Relaxed structures: Cmce Ga(111) on R-3m B6As(01-12)

4 cells of Ga(111) on 3 of B6As(01-12), with [10-1] along [2-1-10]; the film is strained by −2.8% and −3.1% in the plane and +2.5% along its normal. The learned potential PET-MAD placed the film on the substrate, for up to three pairs of terminations. DFT then relaxed up to 6 Å on each side of the interface, with the rest of the substrate held and the rest of the film rigid, and the same atoms of each slab alone.

The interface (As30B180Ga64), relaxed in r2SCAN+rVV10:
274
Lattice="0 6.13 0 -15.9324 0 0 0 0 44.8" pbc="T T F"
B -12.256 3.069 7.256
B -6.945 3.069 7.256
B -1.634 3.069 7.256
B -10.863 2.263 7.36
B -5.553 2.263 7.36
B -0.242 2.263 7.36
B -10.863 3.874 7.363
B -5.553 3.874 7.363
B -0.242 3.874 7.363
As -13.387 6.129 7.42
As -8.076 6.129 7.42
As -2.765 6.129 7.42
B -12.316 1.594 8.114
B -7.005 1.594 8.114
B -1.694 1.594 8.114
B -12.315 4.538 8.117
B -7.004 4.538 8.117
B -1.693 4.538 8.117
B -15.017 3.068 8.437
B -9.706 3.068 8.437
B -4.395 3.068 8.437
B -13.304 3.066 8.619
B -7.994 3.066 8.619
B -2.683 3.066 8.619
B -10.723 1.631 8.929
B -5.413 1.631 8.929
B -0.102 1.631 8.929
B -10.725 4.504 8.932
B -5.414 4.504 8.932
B -0.103 4.504 8.932
As -14.964 0.002 9.27
As -9.653 0.002 9.27
As -4.343 0.002 9.27
B -12.199 2.108 9.839
B -6.888 2.108 9.839
B -1.577 2.108 9.839
B -12.201 4.021 9.842
B -6.89 4.021 9.842
B -1.58 4.021 9.842
B -10.705 3.066 9.928
B -5.394 3.066 9.928
B -0.084 3.066 9.928
B -14.069 0 11.047
B -8.758 0 11.047
B -3.447 0 11.047
B -12.585 0.954 11.114
B -7.274 0.954 11.114
B -1.963 0.954 11.114
B -12.586 5.176 11.115
B -7.275 5.176 11.115
B -1.964 5.176 11.115
As -15.037 3.064 11.668
As -9.727 3.064 11.668
As -4.416 3.064 11.668
B -14.048 1.383 12.079
B -8.738 1.383 12.079
B -3.427 1.383 12.079
B -14.048 4.747 12.079
B -8.738 4.747 12.079
B -3.427 4.747 12.079
B -11.488 0 12.332
B -6.177 0 12.332
B -0.866 0 12.332
B -15.05 0 12.575
B -9.739 0 12.575
B -4.428 0 12.575
B -12.489 1.383 12.827
B -7.178 1.383 12.827
B -1.868 1.383 12.827
B -12.489 4.747 12.827
B -7.178 4.747 12.827
B -1.868 4.747 12.827
As -11.504 3.065 13.249
As -6.193 3.065 13.249
As -0.882 3.065 13.249
B -13.954 0.949 13.801
B -8.643 0.949 13.801
B -3.332 0.949 13.801
B -13.954 5.18 13.801
B -8.643 5.18 13.801
B -3.332 5.18 13.801
B -12.452 0 13.865
B -7.142 0 13.865
B -1.831 0 13.865
B -15.858 3.065 15
B -10.547 3.065 15
B -5.237 3.065 15
B -14.357 2.115 15.064
B -9.046 2.115 15.064
B -3.735 2.115 15.064
B -14.357 4.014 15.064
B -9.046 4.014 15.064
B -3.735 4.014 15.064
As -11.496 0 15.616
As -6.185 0 15.616
As -0.875 0 15.616
B -15.821 1.682 16.038
B -10.511 1.682 16.038
B -5.2 1.682 16.038
B -15.821 4.448 16.038
B -10.511 4.448 16.038
B -5.2 4.448 16.038
B -13.261 3.065 16.29
B -7.95 3.065 16.29
B -2.639 3.065 16.29
B -11.512 3.065 16.533
B -6.201 3.065 16.533
B -0.89 3.065 16.533
B -14.262 1.682 16.785
B -8.951 1.682 16.785
B -3.641 1.682 16.785
B -14.262 4.448 16.785
B -8.951 4.448 16.785
B -3.641 4.448 16.785
As -13.277 0 17.207
As -7.966 0 17.207
As -2.655 0 17.207
B -15.727 2.115 17.759
B -10.416 2.115 17.759
B -5.105 2.115 17.759
B -14.225 3.065 17.823
B -8.915 3.065 17.823
B -3.604 3.065 17.823
B -15.727 4.014 17.759
B -10.416 4.014 17.759
B -5.105 4.014 17.759
B -12.32 0 18.958
B -7.01 0 18.958
B -1.699 0 18.958
B -10.819 0.949 19.022
B -5.508 0.949 19.022
B -0.198 0.949 19.022
B -10.819 5.18 19.022
B -5.508 5.18 19.022
B -0.198 5.18 19.022
As -13.269 3.065 19.574
As -7.958 3.065 19.574
As -2.648 3.065 19.574
B -12.284 1.383 19.996
B -6.973 1.383 19.996
B -1.662 1.383 19.996
B -12.284 4.747 19.996
B -6.973 4.747 19.996
B -1.662 4.747 19.996
B -15.034 0 20.248
B -9.723 0 20.248
B -4.412 0 20.248
B -13.285 0 20.491
B -7.974 0 20.491
B -2.663 0 20.491
B -10.724 1.383 20.743
B -5.414 1.383 20.743
B -0.103 1.383 20.743
B -10.724 4.747 20.743
B -5.414 4.747 20.743
B -0.103 4.747 20.743
As -15.051 3.066 21.143
As -9.74 3.064 21.15
As -4.428 3.067 21.163
B -12.189 0.946 21.712
B -6.877 0.947 21.712
B -1.573 0.952 21.71
B -12.188 5.177 21.716
B -6.88 5.179 21.717
B -1.572 5.185 21.71
B -0.076 0 21.776
B -10.697 6.127 21.792
B -5.382 6.129 21.793
B -14.086 3.066 22.872
B -8.787 3.051 22.892
B -3.473 3.076 22.915
B -12.601 2.099 22.976
B -7.286 2.099 22.977
B -1.98 2.112 22.977
B -12.595 4.016 22.985
B -7.291 4.016 22.986
B -1.974 4.036 22.982
As -15.08 6.123 23.525
As -4.45 0.006 23.577
As -9.787 6.113 23.582
B -8.755 1.65 23.919
B -14.078 1.664 23.89
B -8.765 4.441 23.937
B -14.069 4.455 23.916
B -3.437 1.68 23.956
B -3.426 4.473 23.954
B -11.525 3.039 24.22
B -6.192 3.06 24.222
B -0.879 3.071 24.176
B -9.769 3.037 24.393
B -15.077 3.064 24.352
B -4.434 3.077 24.431
B -12.543 1.646 24.703
B -7.194 1.653 24.695
B -1.861 1.673 24.691
B -12.528 4.436 24.723
B -7.205 4.444 24.717
B -1.848 4.475 24.71
As -0.833 0.033 25.231
As -6.212 6.107 25.238
As -11.564 6.111 25.27
B -14.036 2.182 25.555
B -8.658 2.161 25.573
B -3.299 2.209 25.62
B -14.016 3.915 25.584
B -8.675 3.906 25.59
B -3.3 3.951 25.624
B -1.781 3.067 25.727
B -12.497 3.028 25.759
B -7.139 3.045 25.751
Ga -15.032 1.011 27.027
Ga -9.144 1.343 27.45
Ga -9.402 4.693 27.385
Ga -14.599 4.774 27.435
Ga -3.507 5.008 27.429
Ga -3.665 1.474 27.539
Ga -11.349 2.894 27.534
Ga -0.645 3.159 27.485
Ga -6.245 2.695 27.598
Ga -5.796 0.163 27.716
Ga -11.371 0.133 27.913
Ga -1.117 5.568 28.479
Ga -13.302 1.626 29.006
Ga -12.877 4.368 29.125
Ga -7.793 5.606 29.148
Ga -8.29 3.054 29.199
Ga -5.309 4.21 29.362
Ga -0.018 1.677 29.563
Ga -3.428 2.275 29.861
Ga -0.199 4.058 30.605
Ga -11.896 0.079 30.753
Ga -4.029 5.809 30.894
Ga -7.841 1.113 30.993
Ga -11.911 2.705 30.971
Ga -1.559 0.051 31.106
Ga -5.515 1.824 31.307
Ga -9.536 3.16 31.356
Ga -13.89 4.659 31.493
Ga -14.334 1.219 31.724
Ga -1.934 2.577 31.846
Ga -6.212 4.32 31.817
Ga -9.727 5.665 31.757
Ga -8.879 1.448 33.35
Ga -12.862 2.98 33.35
Ga -0.913 4.513 33.35
Ga -4.896 6.045 33.35
Ga -1.085 0.95 33.785
Ga -5.068 2.482 33.785
Ga -9.051 4.015 33.785
Ga -13.034 5.547 33.785
Ga -14.694 1.379 34.415
Ga -2.745 2.911 34.415
Ga -6.728 4.444 34.415
Ga -10.711 5.976 34.415
Ga -6.957 0.866 34.77
Ga -10.94 2.399 34.77
Ga -14.923 3.931 34.77
Ga -2.973 5.464 34.77
Ga -1.948 1.267 36.297
Ga -5.931 2.799 36.297
Ga -9.914 4.332 36.297
Ga -13.897 5.864 36.297
Ga -10.182 0.845 37.007
Ga -14.165 2.378 37.007
Ga -2.216 3.91 37.007
Ga -6.199 5.443 37.007
Ga -7.795 1.19 37.301
Ga -11.778 2.722 37.301
Ga -15.761 4.255 37.301
Ga -3.812 5.787 37.301
Ga -15.915 0.66 37.612
Ga -3.966 2.193 37.612
Ga -7.949 3.725 37.612
Ga -11.932 5.258 37.612

The strained slab of Cmce Ga(111) alone (Ga64), relaxed in r2SCAN+rVV10:
64
Lattice="0 6.13 0 -15.9324 0 0 0 0 24" pbc="T T F"
Ga -7.022 2.013 6.617
Ga -14.987 5.079 6.617
Ga -15.134 1.351 7.443
Ga -7.167 4.415 7.442
Ga -8.624 0.256 7.641
Ga -3.118 2.989 7.649
Ga -0.658 3.322 7.641
Ga -11.084 6.053 7.649
Ga -2.953 0.408 7.865
Ga -12.777 1.753 7.926
Ga -10.919 3.473 7.866
Ga -4.811 4.819 7.926
Ga -5.275 1.452 8.385
Ga -13.24 4.516 8.385
Ga -8.721 2.667 8.585
Ga -0.755 5.734 8.585
Ga -0.058 1.736 9.969
Ga -8.024 4.801 9.968
Ga -12.064 0.164 10.111
Ga -4.098 3.229 10.111
Ga -12.277 2.737 10.475
Ga -4.311 5.802 10.475
Ga -8.266 1.123 10.6
Ga -0.3 4.188 10.599
Ga -1.93 0.079 10.975
Ga -5.926 1.621 11.047
Ga -9.896 3.144 10.975
Ga -13.893 4.686 11.047
Ga -14.159 1.113 11.536
Ga -2.166 2.611 11.532
Ga -6.192 4.178 11.536
Ga -10.133 5.676 11.532
Ga -9.196 1.508 13.074
Ga -13.179 3.04 13.074
Ga -1.23 4.573 13.074
Ga -5.213 6.105 13.074
Ga -1.403 1.01 13.509
Ga -5.386 2.542 13.509
Ga -9.369 4.075 13.509
Ga -13.352 5.607 13.509
Ga -15.011 1.439 14.139
Ga -3.062 2.972 14.139
Ga -7.045 4.504 14.139
Ga -11.028 6.037 14.139
Ga -7.274 0.927 14.494
Ga -11.257 2.459 14.494
Ga -15.24 3.992 14.494
Ga -3.291 5.524 14.494
Ga -2.266 1.327 16.021
Ga -6.249 2.86 16.021
Ga -10.232 4.392 16.021
Ga -14.215 5.924 16.021
Ga -10.499 0.905 16.731
Ga -14.482 2.438 16.731
Ga -2.533 3.97 16.731
Ga -6.516 5.503 16.731
Ga -8.112 1.25 17.025
Ga -12.095 2.782 17.025
Ga -0.146 4.315 17.025
Ga -4.129 5.848 17.025
Ga -0.3 0.721 17.336
Ga -4.283 2.253 17.336
Ga -8.266 3.786 17.336
Ga -12.249 5.318 17.336
